Relaxed crystal structures

Al23GeB8N32 (P1), relaxed in r2SCAN:
{"group": "P1", "cell": {"a": 10.803, "b": 12.429, "c": 10.368, "alpha": 90.25, "beta": 117.12, "gamma": 89.33}, "sites": [["Ge", "1a", 0.4712, 0.4529, 0.4711], ["Ge", "1a", 0.4981, 0.9464, -0.0009], ["Al", "1a", -0.001, 0.0532, -0.0008], ["Al", "1a", -0.0048, 0.3038, -0.0044], ["Al", "1a", 0.0016, 0.5528, 0.0006], ["Al", "1a", 0.0024, 0.8028, 0.0004], ["Al", "1a", -0.0012, 0.0521, 0.4996], ["Al", "1a", 0.9934, 0.3006, 0.5005], ["Al", "1a", 0.0052, 0.553, 0.5017], ["Al", "1a", 0.0008, 0.8015, 0.4993], ["Al", "1a", 0.4976, 0.1998, -0.0004], ["Al", "1a", 0.5017, 0.4475, 0.0032], ["Al", "1a", 0.4994, 0.6942, -0.0016], ["Al", "1a", 0.4963, 0.197, 0.4996], ["Al", "1a", 0.5051, 0.7002, 0.5007], ["Al", "1a", 0.4982, 0.9489, 0.499], ["Al", "1a", 0.238, 0.0566, 0.2874], ["Al", "1a", 0.2322, 0.3018, 0.2843], ["Al", "1a", 0.2515, 0.5507, 0.2928], ["Al", "1a", 0.2422, 0.8064, 0.2895], ["Al", "1a", 0.2377, 0.0627, 0.7865], ["Al", "1a", 0.2372, 0.3106, 0.7933], ["Al", "1a", 0.2449, 0.5582, 0.7899], ["Al", "1a", 0.2419, 0.808, 0.7862], ["Al", "1a", 0.7371, 0.1896, 0.289], ["Al", "1a", 0.7442, 0.4409, 0.2926], ["Al", "1a", 0.7411, 0.6882, 0.2875], ["Al", "1a", 0.7435, 0.9392, 0.2906], ["Al", "1a", 0.7368, 0.1903, 0.7878], ["Al", "1a", 0.7356, 0.4406, 0.7805], ["Al", "1a", 0.7459, 0.6894, 0.7889], ["Al", "1a", 0.7404, 0.94, 0.7878], ["Al", "1a", 0.483, 0.0813, 0.2372], ["Al", "1a", 0.4841, 0.332, 0.2388], ["Al", "1a", 0.4893, 0.5793, 0.2458], ["Al", "1a", 0.4876, 0.8263, 0.239], ["Al", "1a", 0.4816, 0.0782, 0.7337], ["Al", "1a", 0.4799, 0.33, 0.7328], ["Al", "1a", 0.4867, 0.58, 0.7338], ["Al", "1a", 0.4861, 0.8289, 0.7338], ["Al", "1a", 0.9813, 0.1704, 0.2351], ["Al", "1a", 0.987, 0.4207, 0.2382], ["Al", "1a", 0.9891, 0.6698, 0.2371], ["Al", "1a", 0.9868, 0.9206, 0.2373], ["Al", "1a", 0.982, 0.1721, 0.7364], ["Al", "1a", 0.9842, 0.4238, 0.7356], ["Al", "1a", 0.9961, 0.6721, 0.743], ["Al", "1a", 0.9859, 0.9219, 0.7363], ["B", "1a", 0.7293, 0.0875, 0.0165], ["B", "1a", 0.7265, 0.3418, 0.0128], ["B", "1a", 0.7292, 0.5896, 0.0128], ["B", "1a", 0.733, 0.8393, 0.0164], ["B", "1a", 0.7262, 0.0888, 0.5153], ["B", "1a", 0.7251, 0.3406, 0.515], ["B", "1a", 0.7411, 0.6038, 0.5155], ["B", "1a", 0.7287, 0.8418, 0.5149], ["B", "1a", 0.2249, 0.1598, 0.0142], ["B", "1a", 0.2267, 0.4101, 0.0168], ["B", "1a", 0.2303, 0.6605, 0.0164], ["B", "1a", 0.2284, 0.9108, 0.0181], ["B", "1a", 0.2239, 0.1576, 0.5125], ["B", "1a", 0.2138, 0.3973, 0.5146], ["B", "1a", 0.2309, 0.6592, 0.5141], ["B", "1a", 0.2276, 0.9098, 0.5145], ["N", "1a", 0.0491, 0.0454, 0.1915], ["N", "1a", 0.0441, 0.2928, 0.187], ["N", "1a", 0.0566, 0.5445, 0.1947], ["N", "1a", 0.053, 0.796, 0.193], ["N", "1a", 0.0502, 0.047, 0.6928], ["N", "1a", 0.0489, 0.2958, 0.6942], ["N", "1a", 0.0573, 0.546, 0.6951], ["N", "1a", 0.0544, 0.7981, 0.6931], ["N", "1a", 0.548, 0.2042, 0.192], ["N", "1a", 0.5543, 0.4541, 0.1965], ["N", "1a", 0.5522, 0.7044, 0.1887], ["N", "1a", 0.5516, 0.9539, 0.1917], ["N", "1a", 0.5473, 0.2026, 0.6928], ["N", "1a", 0.5435, 0.4535, 0.6782], ["N", "1a", 0.556, 0.7044, 0.6945], ["N", "1a", 0.5513, 0.9539, 0.6926], ["N", "1a", 0.2921, 0.0987, 0.1468], ["N", "1a", 0.2921, 0.3493, 0.1498], ["N", "1a", 0.298, 0.6031, 0.149], ["N", "1a", 0.2976, 0.852, 0.1503], ["N", "1a", 0.2915, 0.0979, 0.646], ["N", "1a", 0.2901, 0.3472, 0.6543], ["N", "1a", 0.2978, 0.6024, 0.65], ["N", "1a", 0.2967, 0.8514, 0.6488], ["N", "1a", 0.7907, 0.148, 0.1475], ["N", "1a", 0.7942, 0.4007, 0.1465], ["N", "1a", 0.7959, 0.6528, 0.1434], ["N", "1a", 0.7951, 0.9015, 0.147], ["N", "1a", 0.7922, 0.1486, 0.6483], ["N", "1a", 0.7955, 0.399, 0.6473], ["N", "1a", 0.8106, 0.6535, 0.6579], ["N", "1a", 0.7958, 0.9027, 0.6474], ["N", "1a", 0.5641, 0.0741, 0.4428], ["N", "1a", 0.5643, 0.3216, 0.4457], ["N", "1a", 0.5938, 0.6009, 0.4433], ["N", "1a", 0.5675, 0.8292, 0.4439], ["N", "1a", 0.5618, 0.0718, 0.9433], ["N", "1a", 0.5646, 0.3242, 0.9421], ["N", "1a", 0.5667, 0.5722, 0.9415], ["N", "1a", 0.5665, 0.8249, 0.9433], ["N", "1a", 0.0622, 0.175, 0.4423], ["N", "1a", 0.0559, 0.4221, 0.4447], ["N", "1a", 0.0696, 0.676, 0.444], ["N", "1a", 0.0653, 0.9255, 0.4438], ["N", "1a", 0.0634, 0.1758, 0.9429], ["N", "1a", 0.065, 0.4261, 0.9432], ["N", "1a", 0.0696, 0.6769, 0.9469], ["N", "1a", 0.0678, 0.9264, 0.9441], ["N", "1a", 0.7962, 0.0651, 0.4155], ["N", "1a", 0.7937, 0.3139, 0.415], ["N", "1a", 0.8102, 0.568, 0.4161], ["N", "1a", 0.7987, 0.8162, 0.4154], ["N", "1a", 0.7961, 0.0657, 0.9158], ["N", "1a", 0.7935, 0.317, 0.9114], ["N", "1a", 0.7976, 0.5643, 0.9136], ["N", "1a", 0.8001, 0.8166, 0.9163], ["N", "1a", 0.2948, 0.1783, 0.4147], ["N", "1a", 0.2729, 0.4137, 0.4155], ["N", "1a", 0.3022, 0.6825, 0.4176], ["N", "1a", 0.2972, 0.932, 0.4155], ["N", "1a", 0.2965, 0.1834, 0.9169], ["N", "1a", 0.2997, 0.4335, 0.921], ["N", "1a", 0.2991, 0.6844, 0.915], ["N", "1a", 0.2992, 0.9352, 0.9154]]}

Al23SnB8N32 (P1), relaxed in r2SCAN:
{"group": "P1", "cell": {"a": 12.582, "b": 12.503, "c": 10.423, "alpha": 90.09, "beta": 113.78, "gamma": 59.72}, "sites": [["Sn", "1a", 0.4852, 0.2069, 0.4741], ["Sn", "1a", 0.5055, 0.681, 0.9998], ["Al", "1a", -0.0007, 0.0645, -0.0001], ["Al", "1a", 1.0006, 0.3131, 0.9977], ["Al", "1a", 0.0063, 0.5611, 0.003], ["Al", "1a", 0, 0.8142, -0.0002], ["Al", "1a", 0.0069, 0.0563, 0.501], ["Al", "1a", 0.9956, 0.3088, 0.5022], ["Al", "1a", -0.001, 0.5616, 0.5016], ["Al", "1a", 0.0013, 0.8092, 0.499], ["Al", "1a", 0.5009, 0.9397, 1.0004], ["Al", "1a", 0.5011, 0.1855, 0.0017], ["Al", "1a", 0.4983, 0.4315, 0.996], ["Al", "1a", 0.5012, 0.9381, 0.5005], ["Al", "1a", 0.5015, 0.4422, 0.4977], ["Al", "1a", 0.501, 0.691, 0.5016], ["Al", "1a", 0.238, 0.9301, 0.2907], ["Al", "1a", 0.2306, 0.1796, 0.2876], ["Al", "1a", 0.2419, 0.425, 0.2916], ["Al", "1a", 0.2383, 0.6812, 0.2896], ["Al", "1a", 0.2391, 0.9546, 0.7893], ["Al", "1a", 0.2382, 0.2038, 0.7923], ["Al", "1a", 0.2389, 0.4524, 0.7887], ["Al", "1a", 0.2357, 0.7016, 0.7865], ["Al", "1a", 0.7396, 0.8287, 0.29], ["Al", "1a", 0.7403, 0.0806, 0.292], ["Al", "1a", 0.7373, 0.3282, 0.2873], ["Al", "1a", 0.7464, 0.5753, 0.2984], ["Al", "1a", 0.74, 0.8081, 0.7908], ["Al", "1a", 0.7381, 0.0568, 0.788], ["Al", "1a", 0.7413, 0.3051, 0.7866], ["Al", "1a", 0.7405, 0.5574, 0.7905], ["Al", "1a", 0.4832, 0.8185, 0.2407], ["Al", "1a", 0.4847, 0.0651, 0.2373], ["Al", "1a", 0.4804, 0.3196, 0.2379], ["Al", "1a", 0.4846, 0.562, 0.2409], ["Al", "1a", 0.4841, 0.8291, 0.7328], ["Al", "1a", 0.4787, 0.0797, 0.7338], ["Al", "1a", 0.4832, 0.3275, 0.7349], ["Al", "1a", 0.4831, 0.5744, 0.7293], ["Al", "1a", 0.9843, 0.6996, 0.236], ["Al", "1a", 0.9826, 0.9504, 0.2357], ["Al", "1a", 0.9822, 0.1997, 0.2363], ["Al", "1a", 0.9857, 0.448, 0.2384], ["Al", "1a", 0.9837, 0.69, 0.7374], ["Al", "1a", 0.9829, 0.9408, 0.7351], ["Al", "1a", 0.992, 0.1848, 0.7431], ["Al", "1a", 0.9824, 0.441, 0.7353], ["B", "1a", 0.735, 0.671, 0.0166], ["B", "1a", 0.7274, 0.9211, 0.0142], ["B", "1a", 0.7268, 0.1689, 0.0127], ["B", "1a", 0.7325, 0.4123, 0.0116], ["B", "1a", 0.7284, 0.7267, 0.517], ["B", "1a", 0.7321, 0.9713, 0.5158], ["B", "1a", 0.7411, 0.2356, 0.5123], ["B", "1a", 0.7259, 0.4784, 0.5151], ["B", "1a", 0.2298, 0.0996, 0.0187], ["B", "1a", 0.225, 0.356, 0.0091], ["B", "1a", 0.2287, 0.5985, 0.0163], ["B", "1a", 0.2244, 0.8524, 0.0166], ["B", "1a", 0.2283, 0.0448, 0.5149], ["B", "1a", 0.2101, 0.2955, 0.5109], ["B", "1a", 0.2271, 0.5443, 0.513], ["B", "1a", 0.2281, 0.7938, 0.5143], ["N", "1a", 0.0491, 0.0411, 0.1928], ["N", "1a", 0.0426, 0.292, 0.1868], ["N", "1a", 0.0501, 0.5407, 0.1943], ["N", "1a", 0.0493, 0.792, 0.1925], ["N", "1a", 0.0531, 0.0291, 0.6931], ["N", "1a", 0.0502, 0.2814, 0.6958], ["N", "1a", 0.0504, 0.532, 0.6943], ["N", "1a", 0.0485, 0.7821, 0.6911], ["N", "1a", 0.5506, 0.9064, 0.192], ["N", "1a", 0.5501, 0.1589, 0.1951], ["N", "1a", 0.5485, 0.4099, 0.186], ["N", "1a", 0.5554, 0.655, 0.2083], ["N", "1a", 0.5502, 0.9198, 0.6925], ["N", "1a", 0.5482, 0.1683, 0.6935], ["N", "1a", 0.5517, 0.4153, 0.69], ["N", "1a", 0.5505, 0.6682, 0.6952], ["N", "1a", 0.2948, 0.8771, 0.1489], ["N", "1a", 0.2961, 0.1261, 0.1523], ["N", "1a", 0.2851, 0.3925, 0.1344], ["N", "1a", 0.2948, 0.6289, 0.148], ["N", "1a", 0.2953, 0.9516, 0.6493], ["N", "1a", 0.2887, 0.2025, 0.6489], ["N", "1a", 0.2946, 0.4533, 0.6484], ["N", "1a", 0.2955, 0.7019, 0.6498], ["N", "1a", 0.7935, 0.826, 0.1463], ["N", "1a", 0.7926, 0.0761, 0.1461], ["N", "1a", 0.7936, 0.3257, 0.1463], ["N", "1a", 0.7915, 0.5786, 0.1469], ["N", "1a", 0.7954, 0.7519, 0.6504], ["N", "1a", 0.7951, 0.0003, 0.6488], ["N", "1a", 0.8075, 0.2496, 0.6559], ["N", "1a", 0.7929, 0.5071, 0.6463], ["N", "1a", 0.5671, 0.7828, 0.4468], ["N", "1a", 0.5766, 0.0169, 0.4451], ["N", "1a", 0.5925, 0.3006, 0.4376], ["N", "1a", 0.5658, 0.5377, 0.4464], ["N", "1a", 0.5721, 0.7824, 0.9412], ["N", "1a", 0.5658, 0.0276, 0.9436], ["N", "1a", 0.5659, 0.2738, 0.9423], ["N", "1a", 0.5692, 0.5138, 0.9359], ["N", "1a", 0.069, 0.1493, 0.4452], ["N", "1a", 0.0513, 0.4058, 0.445], ["N", "1a", 0.0658, 0.6495, 0.4439], ["N", "1a", 0.0688, 0.8977, 0.4444], ["N", "1a", 0.0711, 0.1537, 0.949], ["N", "1a", 0.0652, 0.4072, 0.9425], ["N", "1a", 0.0667, 0.6585, 0.9448], ["N", "1a", 0.0656, 0.9081, 0.9449], ["N", "1a", 0.7972, 0.6753, 0.4167], ["N", "1a", 0.8, 0.9227, 0.414], ["N", "1a", 0.8101, 0.17, 0.4141], ["N", "1a", 0.7947, 0.4226, 0.4153], ["N", "1a", 0.8007, 0.653, 0.9163], ["N", "1a", 0.7968, 0.9044, 0.9151], ["N", "1a", 0.7963, 0.1533, 0.9134], ["N", "1a", 0.7981, 0.4019, 0.912], ["N", "1a", 0.2978, 0.0244, 0.4153], ["N", "1a", 0.2613, 0.2831, 0.4056], ["N", "1a", 0.2964, 0.5293, 0.4146], ["N", "1a", 0.2981, 0.7767, 0.4159], ["N", "1a", 0.2985, 0.0472, 0.9173], ["N", "1a", 0.2977, 0.298, 0.9142], ["N", "1a", 0.2968, 0.5482, 0.9134], ["N", "1a", 0.288, 0.802, 0.9106]]}

Al23SnB8N32 (P1), relaxed in r2SCAN:
{"group": "P1", "cell": {"a": 11.28, "b": 12.504, "c": 10.423, "alpha": 90.1, "beta": 116.64, "gamma": 105.59}, "sites": [["Sn", "1a", 0.485, 0.5713, 0.4745], ["Sn", "1a", 0.5059, 0.0602, 0.9994], ["Al", "1a", 0.0033, 0.0651, 0.0014], ["Al", "1a", -0.0002, 0.3145, 0.9975], ["Al", "1a", 0.0033, 0.5652, 0.0016], ["Al", "1a", 0.0011, 0.8135, 0.0004], ["Al", "1a", 0.0013, 0.0591, 0.5012], ["Al", "1a", 0.996, 0.3075, 0.5019], ["Al", "1a", -0.0008, 0.5609, 0.5003], ["Al", "1a", 0.0081, 0.8116, 0.5007], ["Al", "1a", 0.5005, 0.3159, 1.0005], ["Al", "1a", 0.5014, 0.5615, 0.0015], ["Al", "1a", 0.5, 0.8053, 0.9969], ["Al", "1a", 0.4995, 0.3142, 0.5], ["Al", "1a", 0.504, 0.8189, 0.4986], ["Al", "1a", 0.5017, 0.0666, 0.5014], ["Al", "1a", 0.239, 0.1094, 0.2916], ["Al", "1a", 0.2288, 0.3515, 0.2867], ["Al", "1a", 0.243, 0.6072, 0.2909], ["Al", "1a", 0.2396, 0.8597, 0.2904], ["Al", "1a", 0.2376, 0.1352, 0.7892], ["Al", "1a", 0.2369, 0.3821, 0.7914], ["Al", "1a", 0.2393, 0.6316, 0.7882], ["Al", "1a", 0.2396, 0.8779, 0.7882], ["Al", "1a", 0.7409, 0.3838, 0.2905], ["Al", "1a", 0.7409, 0.6363, 0.2918], ["Al", "1a", 0.7404, 0.8828, 0.2885], ["Al", "1a", 0.7425, 0.134, 0.2969], ["Al", "1a", 0.7385, 0.3638, 0.7892], ["Al", "1a", 0.7388, 0.6103, 0.7886], ["Al", "1a", 0.7442, 0.862, 0.7879], ["Al", "1a", 0.7399, 0.1125, 0.7904], ["Al", "1a", 0.4833, 0.1817, 0.2409], ["Al", "1a", 0.4839, 0.4287, 0.2368], ["Al", "1a", 0.4821, 0.6807, 0.2384], ["Al", "1a", 0.4852, 0.9249, 0.2411], ["Al", "1a", 0.4825, 0.1919, 0.7315], ["Al", "1a", 0.4782, 0.4389, 0.7338], ["Al", "1a", 0.4855, 0.6909, 0.7361], ["Al", "1a", 0.4846, 0.9367, 0.7299], ["Al", "1a", 0.9861, 0.4381, 0.2381], ["Al", "1a", 0.9849, 0.6876, 0.2364], ["Al", "1a", 0.9873, 0.9387, 0.2387], ["Al", "1a", 0.9776, 0.1846, 0.2335], ["Al", "1a", 0.9824, 0.4282, 0.7355], ["Al", "1a", 0.9832, 0.678, 0.736], ["Al", "1a", 0.9941, 0.9295, 0.7424], ["Al", "1a", 0.9832, 0.1775, 0.7374], ["B", "1a", 0.732, 0.223, 0.0148], ["B", "1a", 0.728, 0.4663, 0.014], ["B", "1a", 0.7285, 0.7138, 0.0133], ["B", "1a", 0.7348, 0.9629, 0.0134], ["B", "1a", 0.7267, 0.2724, 0.5164], ["B", "1a", 0.731, 0.5207, 0.5153], ["B", "1a", 0.7427, 0.7922, 0.5125], ["B", "1a", 0.7284, 0.0237, 0.5163], ["B", "1a", 0.2281, 0.2724, 0.0165], ["B", "1a", 0.2254, 0.5256, 0.0089], ["B", "1a", 0.2298, 0.7688, 0.0172], ["B", "1a", 0.2266, 0.0212, 0.0188], ["B", "1a", 0.2253, 0.2145, 0.5138], ["B", "1a", 0.2102, 0.453, 0.5099], ["B", "1a", 0.2294, 0.7145, 0.5134], ["B", "1a", 0.2304, 0.9672, 0.5161], ["N", "1a", 0.0504, 0.0791, 0.1933], ["N", "1a", 0.0404, 0.3225, 0.1865], ["N", "1a", 0.0513, 0.5789, 0.1938], ["N", "1a", 0.0506, 0.829, 0.1933], ["N", "1a", 0.051, 0.0706, 0.694], ["N", "1a", 0.0485, 0.3183, 0.6948], ["N", "1a", 0.0507, 0.5698, 0.6934], ["N", "1a", 0.0534, 0.8183, 0.6925], ["N", "1a", 0.5509, 0.3199, 0.1923], ["N", "1a", 0.5505, 0.5717, 0.1949], ["N", "1a", 0.5515, 0.8224, 0.1871], ["N", "1a", 0.5529, 0.0708, 0.2073], ["N", "1a", 0.5488, 0.3323, 0.6918], ["N", "1a", 0.5486, 0.5794, 0.6941], ["N", "1a", 0.5545, 0.83, 0.6912], ["N", "1a", 0.5504, 0.081, 0.695], ["N", "1a", 0.2955, 0.0996, 0.1496], ["N", "1a", 0.2942, 0.3477, 0.1509], ["N", "1a", 0.2868, 0.6075, 0.1342], ["N", "1a", 0.2959, 0.8493, 0.1487], ["N", "1a", 0.2933, 0.1725, 0.6483], ["N", "1a", 0.2878, 0.4182, 0.6479], ["N", "1a", 0.2971, 0.6752, 0.6497], ["N", "1a", 0.2976, 0.9245, 0.6507], ["N", "1a", 0.7936, 0.4201, 0.1454], ["N", "1a", 0.7944, 0.671, 0.1467], ["N", "1a", 0.7986, 0.9243, 0.149], ["N", "1a", 0.786, 0.1703, 0.1443], ["N", "1a", 0.794, 0.3488, 0.6489], ["N", "1a", 0.7949, 0.5967, 0.6486], ["N", "1a", 0.8093, 0.8568, 0.6558], ["N", "1a", 0.7941, 0.1017, 0.6481], ["N", "1a", 0.5658, 0.2082, 0.4467], ["N", "1a", 0.575, 0.4495, 0.4445], ["N", "1a", 0.5943, 0.7454, 0.438], ["N", "1a", 0.5682, 0.9628, 0.4469], ["N", "1a", 0.5701, 0.2116, 0.9399], ["N", "1a", 0.5658, 0.452, 0.9435], ["N", "1a", 0.5678, 0.6987, 0.9433], ["N", "1a", 0.5711, 0.9409, 0.937], ["N", "1a", 0.063, 0.1983, 0.443], ["N", "1a", 0.0528, 0.4449, 0.4447], ["N", "1a", 0.0693, 0.699, 0.4444], ["N", "1a", 0.0717, 0.9521, 0.4468], ["N", "1a", 0.0676, 0.2072, 0.9455], ["N", "1a", 0.0655, 0.4569, 0.9429], ["N", "1a", 0.0672, 0.708, 0.9444], ["N", "1a", 0.0699, 0.9576, 0.9489], ["N", "1a", 0.7949, 0.2707, 0.4161], ["N", "1a", 0.7987, 0.523, 0.4141], ["N", "1a", 0.8116, 0.7785, 0.4141], ["N", "1a", 0.7985, 0.0215, 0.416], ["N", "1a", 0.7972, 0.2531, 0.9135], ["N", "1a", 0.7975, 0.502, 0.9153], ["N", "1a", 0.7977, 0.7508, 0.9138], ["N", "1a", 0.801, 0.0021, 0.9146], ["N", "1a", 0.2957, 0.2476, 0.4154], ["N", "1a", 0.2616, 0.4787, 0.4044], ["N", "1a", 0.2989, 0.752, 0.4155], ["N", "1a", 0.2992, 0.0008, 0.4161], ["N", "1a", 0.2979, 0.2717, 0.917], ["N", "1a", 0.2975, 0.5211, 0.9135], ["N", "1a", 0.299, 0.7704, 0.9149], ["N", "1a", 0.2881, 0.0185, 0.9104]]}
